Relaxed structures from a DFT study of these cases:
- atomic F on the stepped Mo(321) surface; 1.8 F atoms/nm²
- subsurface interstitial F under the stepped Mo(321) surface; 1.8 F atoms/nm²
- inward diffusion of F at the stepped Mo(321) surface; 1.8 F atoms/nm²
- outward diffusion of F at the stepped Mo(321) surface; 1.8 F atoms/nm²
- the transition state for diffusion of F into the stepped Mo(321) surface; 1.8 F atoms/nm²

They can include metastable forms, forms that only their symmetry keeps from distorting, and reference structures, such as a clean host or a free molecule. Many lattices were held, and may come from another functional. Learned potentials proposed many of the starting structures, and made any amorphous part.

A slab (1 F and 39 Mo atoms), relaxed in rev-vdW-DF2 with the first 12 atoms held:
40
Lattice="8.1806 0 0 -3.6358 6.802 0 0 0 23.6" pbc="T T F"
Mo 0.909 1.943 5.5
Mo 3.636 1.943 5.5
Mo 6.363 1.943 5.5
Mo 0 4.373 6.341
Mo 2.727 4.373 6.341
Mo 5.454 4.373 6.341
Mo 0 0 7.183
Mo 2.727 0 7.183
Mo 5.454 0 7.183
Mo -0.909 2.429 8.025
Mo 1.818 2.429 8.025
Mo 4.545 2.429 8.025
Mo -1.85 4.843 8.808
Mo 0.876 4.843 8.807
Mo 3.603 4.846 8.809
Mo 0.879 0.467 9.678
Mo 3.607 0.466 9.683
Mo 6.336 0.466 9.683
Mo -0.01 2.905 10.527
Mo 2.72 2.905 10.517
Mo 5.438 2.908 10.53
Mo -0.908 5.344 11.377
Mo 1.818 5.337 11.379
Mo 4.552 5.339 11.386
Mo 1.824 0.962 12.23
Mo 4.553 0.962 12.227
Mo 7.279 0.952 12.226
Mo 0.88 3.388 13.02
Mo 6.358 3.393 13.048
Mo 3.611 3.392 13.072
Mo -2.765 5.779 13.946
Mo -0.022 5.786 13.926
Mo 2.676 5.796 13.907
Mo 2.646 1.433 14.61
Mo 5.367 1.449 14.627
Mo -0.064 1.453 14.624
Mo -0.9 3.827 15.403
Mo 4.531 3.823 15.425
Mo 1.741 3.876 15.473
F 3.162 4.054 17.016

A slab (1 F and 39 Mo atoms), relaxed in rev-vdW-DF2 with the first 12 atoms held:
40
Lattice="8.1806 0 0 -3.6358 6.802 0 0 0 23.6" pbc="T T F"
Mo 0.909 1.943 5.5
Mo 3.636 1.943 5.5
Mo 6.363 1.943 5.5
Mo 0 4.373 6.341
Mo 2.727 4.373 6.341
Mo 5.454 4.373 6.341
Mo 0 0 7.183
Mo 2.727 0 7.183
Mo 5.454 0 7.183
Mo -0.909 2.429 8.025
Mo 1.818 2.429 8.025
Mo 4.545 2.429 8.025
Mo -1.841 4.84 8.808
Mo 0.883 4.849 8.803
Mo 3.604 4.849 8.816
Mo 0.879 0.463 9.686
Mo 3.603 0.484 9.675
Mo 6.334 0.467 9.686
Mo -0.022 2.889 10.528
Mo 2.706 2.916 10.529
Mo 5.43 2.923 10.526
Mo 1.731 5.337 11.335
Mo 4.601 5.34 11.337
Mo -0.89 5.345 11.361
Mo 1.832 0.949 12.243
Mo 4.542 0.988 12.208
Mo 7.252 1.038 12.222
Mo 0.9 3.384 13.046
F 3.156 5.648 13.021
Mo -1.787 3.405 13.063
Mo 3.633 3.327 13.151
Mo -2.501 5.838 13.975
Mo 0.131 5.835 13.96
Mo -0.019 1.422 14.698
Mo 2.713 1.436 14.665
Mo 5.435 1.418 14.714
Mo 3.03 6.018 15.121
Mo -0.939 3.805 15.426
Mo 1.712 3.822 15.414
Mo 4.572 3.878 15.436

A slab (1 F and 39 Mo atoms), relaxed in rev-vdW-DF2 with the first 12 atoms held:
40
Lattice="8.1806 0 0 -3.6358 6.802 0 0 0 23.6" pbc="T T F"
Mo 0.909 1.943 5.5
Mo 3.636 1.943 5.5
Mo 6.363 1.943 5.5
Mo 0 4.373 6.341
Mo 2.727 4.373 6.341
Mo 5.454 4.373 6.341
Mo 0 0 7.183
Mo 2.727 0 7.183
Mo 5.454 0 7.183
Mo -0.909 2.429 8.025
Mo 1.818 2.429 8.025
Mo 4.545 2.429 8.025
Mo -1.836 4.842 8.791
Mo 0.886 4.849 8.811
Mo 3.605 4.854 8.802
Mo 0.887 0.467 9.688
Mo 3.619 0.473 9.677
Mo 6.343 0.473 9.693
Mo -0.012 2.911 10.54
Mo 2.702 2.893 10.535
Mo 5.439 2.921 10.509
Mo -0.871 5.346 11.349
Mo 4.586 5.252 11.285
Mo 1.846 5.357 11.388
Mo 1.869 0.994 12.208
Mo 4.552 0.98 12.25
Mo 7.227 1.067 12.225
Mo 3.612 3.386 13.048
Mo 0.894 3.434 13.085
Mo -1.85 3.464 13.074
F -3.352 6.281 13.176
Mo -0.011 5.865 13.916
Mo 2.683 5.813 14.018
Mo 2.64 1.441 14.711
Mo 5.361 1.46 14.707
Mo -0.145 1.642 14.807
Mo -2.519 6.133 15.143
Mo 4.446 3.83 15.416
Mo 1.772 3.943 15.414
Mo -0.999 3.965 15.441

A slab (1 F and 39 Mo atoms), relaxed in rev-vdW-DF2 with the first 12 atoms held:
40
Lattice="8.1806 0 0 -3.6358 6.802 0 0 0 23.6" pbc="T T F"
Mo 0.909 1.943 5.5
Mo 3.636 1.943 5.5
Mo 6.363 1.943 5.5
Mo 0 4.373 6.341
Mo 2.727 4.373 6.341
Mo 5.454 4.373 6.341
Mo 0 0 7.183
Mo 2.727 0 7.183
Mo 5.454 0 7.183
Mo -0.909 2.429 8.025
Mo 1.818 2.429 8.025
Mo 4.545 2.429 8.025
Mo 0.806 4.663 8.692
Mo 3.648 4.83 8.815
Mo -1.865 4.856 8.857
Mo 0.886 0.499 9.739
Mo 3.463 0.644 9.68
Mo 6.487 0.649 9.72
F 1.334 6.109 10.057
Mo 0.02 2.945 10.632
Mo 2.721 2.925 10.601
Mo 5.461 2.922 10.6
Mo -0.93 5.337 11.502
Mo 4.586 5.341 11.472
Mo 1.955 5.22 11.775
Mo 1.85 0.959 12.339
Mo 7.308 0.962 12.343
Mo 4.586 0.975 12.398
Mo -1.783 3.409 13.16
Mo 0.937 3.367 13.22
Mo 3.69 3.362 13.211
Mo -2.714 5.817 14.047
Mo -0.008 5.814 14.081
Mo 2.724 5.793 14.149
Mo -0.051 1.402 14.752
Mo 2.673 1.412 14.779
Mo 5.396 1.433 14.776
Mo -0.932 3.82 15.504
Mo 4.535 3.823 15.526
Mo 1.811 3.779 15.565

A slab (1 F and 39 Mo atoms), relaxed in rev-vdW-DF2 with the first 12 atoms held:
40
Lattice="8.1806 0 0 -3.6358 6.802 0 0 0 23.6" pbc="T T F"
Mo 0.909 1.943 5.5
Mo 3.636 1.943 5.5
Mo 6.363 1.943 5.5
Mo 0 4.373 6.341
Mo 2.727 4.373 6.341
Mo 5.454 4.373 6.341
Mo 0 0 7.183
Mo 2.727 0 7.183
Mo 5.454 0 7.183
Mo -0.909 2.429 8.025
Mo 1.818 2.429 8.025
Mo 4.545 2.429 8.025
Mo 0.906 4.874 8.583
Mo -1.876 4.844 8.809
Mo 3.62 4.847 8.855
Mo 0.901 0.436 9.711
Mo 6.315 0.429 9.71
Mo 3.61 0.526 9.721
Mo -0.083 2.64 10.566
Mo 2.792 2.886 10.59
Mo 5.465 2.909 10.587
F 0.538 4.575 10.588
Mo 4.594 5.357 11.471
Mo -1.007 5.459 11.609
Mo 2.041 5.487 11.628
Mo 1.857 0.999 12.347
Mo 4.591 0.997 12.339
Mo 7.338 0.985 12.361
Mo -1.777 3.418 13.166
Mo 0.968 3.418 13.23
Mo 3.686 3.413 13.163
Mo -2.704 5.854 14.093
Mo 0.018 5.858 14.075
Mo 2.758 5.852 14.102
Mo -0.01 1.465 14.783
Mo 2.702 1.456 14.766
Mo 5.432 1.474 14.751
Mo -0.933 3.871 15.514
Mo 1.816 3.858 15.518
Mo 4.561 3.859 15.507

A slab (1 F and 39 Mo atoms), relaxed in rev-vdW-DF2 with the first 12 atoms held:
40
Lattice="8.1806 0 0 -3.6358 6.802 0 0 0 23.6" pbc="T T F"
Mo 0.909 1.943 5.5
Mo 3.636 1.943 5.5
Mo 6.363 1.943 5.5
Mo 0 4.373 6.341
Mo 2.727 4.373 6.341
Mo 5.454 4.373 6.341
Mo 0 0 7.183
Mo 2.727 0 7.183
Mo 5.454 0 7.183
Mo -0.909 2.429 8.025
Mo 1.818 2.429 8.025
Mo 4.545 2.429 8.025
Mo -1.791 4.728 8.613
Mo 3.566 4.829 8.823
Mo 0.895 4.865 8.856
Mo 0.813 0.707 9.635
Mo 3.661 0.508 9.719
Mo 6.336 0.474 9.741
F -2.246 5.68 10.351
Mo -0.002 2.945 10.59
Mo 2.745 2.921 10.596
Mo 5.438 2.855 10.606
Mo 1.852 5.344 11.481
Mo -0.715 5.308 11.665
Mo 4.434 5.331 11.676
Mo 4.577 0.971 12.329
Mo 7.301 0.978 12.338
Mo 1.861 0.988 12.37
Mo -1.796 3.385 13.184
Mo 0.949 3.388 13.194
Mo 3.646 3.391 13.18
Mo -2.748 5.805 14.103
Mo 0.004 5.808 14.106
Mo 2.718 5.822 14.107
Mo 5.406 1.435 14.746
Mo -0.066 1.427 14.767
Mo 2.662 1.417 14.762
Mo -0.931 3.809 15.524
Mo 1.806 3.823 15.525
Mo 4.517 3.821 15.532

A slab (1 F and 39 Mo atoms), relaxed in rev-vdW-DF2 with the first 12 atoms held:
40
Lattice="8.1806 0 0 -3.6358 6.802 0 0 0 23.6" pbc="T T F"
Mo 0.909 1.943 5.5
Mo 3.636 1.943 5.5
Mo 6.363 1.943 5.5
Mo 0 4.373 6.341
Mo 2.727 4.373 6.341
Mo 5.454 4.373 6.341
Mo 0 0 7.183
Mo 2.727 0 7.183
Mo 5.454 0 7.183
Mo -0.909 2.429 8.025
Mo 1.818 2.429 8.025
Mo 4.545 2.429 8.025
Mo 0.866 4.835 8.813
Mo -1.845 4.868 8.827
Mo 3.588 4.851 8.791
Mo 6.264 0.282 9.59
Mo 0.93 0.456 9.699
Mo 3.608 0.474 9.733
Mo 5.304 3.075 10.501
Mo 2.723 2.935 10.573
Mo 0.15 3.095 10.564
F 6.818 1.755 10.914
Mo 4.564 5.347 11.45
Mo -0.884 5.353 11.46
Mo 1.86 5.378 11.489
Mo 1.856 0.965 12.324
Mo 4.525 0.965 12.365
Mo 7.386 0.83 12.649
Mo -1.782 3.408 13.231
Mo 0.943 3.38 13.173
Mo 3.671 3.406 13.158
Mo 0.014 5.835 14.035
Mo -2.68 5.8 14.082
Mo 2.709 5.787 14.085
Mo 2.695 1.431 14.765
Mo 5.368 1.444 14.799
Mo -0.031 1.413 14.895
Mo 1.784 3.807 15.501
Mo 4.52 3.836 15.514
Mo -0.939 3.867 15.507

A slab (1 F and 39 Mo atoms), relaxed in rev-vdW-DF2 with the first 12 atoms held:
40
Lattice="8.1806 0 0 -3.6358 6.802 0 0 0 23.6" pbc="T T F"
Mo 0.909 1.943 5.5
Mo 3.636 1.943 5.5
Mo 6.363 1.943 5.5
Mo 0 4.373 6.341
Mo 2.727 4.373 6.341
Mo 5.454 4.373 6.341
Mo 0 0 7.183
Mo 2.727 0 7.183
Mo 5.454 0 7.183
Mo -0.909 2.429 8.025
Mo 1.818 2.429 8.025
Mo 4.545 2.429 8.025
Mo -1.852 4.846 8.807
Mo 0.877 4.844 8.809
Mo 3.604 4.845 8.803
Mo 0.883 0.465 9.68
Mo 3.607 0.468 9.679
Mo 6.333 0.468 9.681
Mo -0.016 2.911 10.52
Mo 2.712 2.902 10.524
Mo 5.437 2.908 10.524
Mo -0.905 5.342 11.378
Mo 1.828 5.34 11.363
Mo 4.553 5.339 11.374
Mo 1.822 0.969 12.23
Mo 4.546 0.965 12.245
Mo 7.281 0.973 12.224
Mo 0.916 3.385 13.04
Mo 3.643 3.387 13.063
Mo 6.357 3.378 13.057
Mo -2.759 5.834 13.934
Mo -0.045 5.789 13.87
Mo 2.691 5.842 13.898
Mo 5.409 1.379 14.686
Mo -0.061 1.456 14.655
Mo 2.633 1.479 14.724
Mo -0.959 3.862 15.374
Mo 1.767 3.865 15.364
Mo 4.527 3.924 15.36
F 4.049 1.07 16.299

A slab (1 F and 39 Mo atoms), relaxed in rev-vdW-DF2 with the first 12 atoms held:
40
Lattice="8.1806 0 0 -3.6358 6.802 0 0 0 23.6" pbc="T T F"
Mo 0.909 1.943 5.5
Mo 3.636 1.943 5.5
Mo 6.363 1.943 5.5
Mo 0 4.373 6.341
Mo 2.727 4.373 6.341
Mo 5.454 4.373 6.341
Mo 0 0 7.183
Mo 2.727 0 7.183
Mo 5.454 0 7.183
Mo -0.909 2.429 8.025
Mo 1.818 2.429 8.025
Mo 4.545 2.429 8.025
Mo -1.852 4.863 8.822
Mo 0.883 4.857 8.825
Mo 3.584 4.865 8.803
Mo 6.33 0.434 9.692
Mo 0.887 0.454 9.703
Mo 3.61 0.463 9.714
Mo 0.12 2.931 10.413
Mo 5.286 2.974 10.409
Mo 2.71 2.917 10.56
Mo 1.829 5.349 11.436
Mo -0.866 5.393 11.444
Mo 4.583 5.316 11.451
F 6.78 2.564 11.749
Mo 4.535 0.947 12.314
Mo 1.862 0.96 12.305
Mo 7.396 0.73 12.409
Mo 3.65 3.403 13.139
Mo 0.967 3.426 13.171
Mo -1.83 3.601 13.474
Mo 2.75 5.82 14.041
Mo -2.712 5.862 14.121
Mo 0.034 5.862 14.059
Mo 5.393 1.44 14.731
Mo -0.038 1.488 14.742
Mo 2.693 1.44 14.759
Mo 1.799 3.837 15.48
Mo 4.446 3.827 15.545
Mo -0.88 3.91 15.636

A slab (1 F and 39 Mo atoms), relaxed in rev-vdW-DF2 with the first 12 atoms held:
40
Lattice="8.1806 0 0 -3.6358 6.802 0 0 0 23.6" pbc="T T F"
Mo 0.909 1.943 5.5
Mo 3.636 1.943 5.5
Mo 6.363 1.943 5.5
Mo 0 4.373 6.341
Mo 2.727 4.373 6.341
Mo 5.454 4.373 6.341
Mo 0 0 7.183
Mo 2.727 0 7.183
Mo 5.454 0 7.183
Mo -0.909 2.429 8.025
Mo 1.818 2.429 8.025
Mo 4.545 2.429 8.025
Mo -1.861 4.853 8.795
Mo 0.877 4.853 8.821
Mo 3.602 4.862 8.827
Mo 0.888 0.469 9.696
Mo 3.603 0.473 9.678
Mo 6.342 0.461 9.709
Mo 0.112 2.849 10.446
Mo 5.293 2.803 10.467
Mo 2.718 2.919 10.563
Mo 1.84 5.366 11.427
Mo 4.519 5.387 11.423
Mo -0.787 5.614 11.439
F -1.405 3.672 11.594
Mo 7.33 0.92 12.337
Mo 1.854 0.994 12.316
Mo 4.611 0.996 12.351
Mo 3.652 3.399 13.132
Mo 0.976 3.407 13.19
Mo 6.35 3.284 13.563
Mo -2.727 5.838 14.019
Mo 2.746 5.814 14.024
Mo -0.013 5.772 14.073
Mo 2.688 1.424 14.744
Mo 5.388 1.326 14.837
Mo 0.004 1.386 14.786
Mo 1.825 3.845 15.493
Mo 4.473 3.89 15.512
Mo -0.864 3.862 15.658
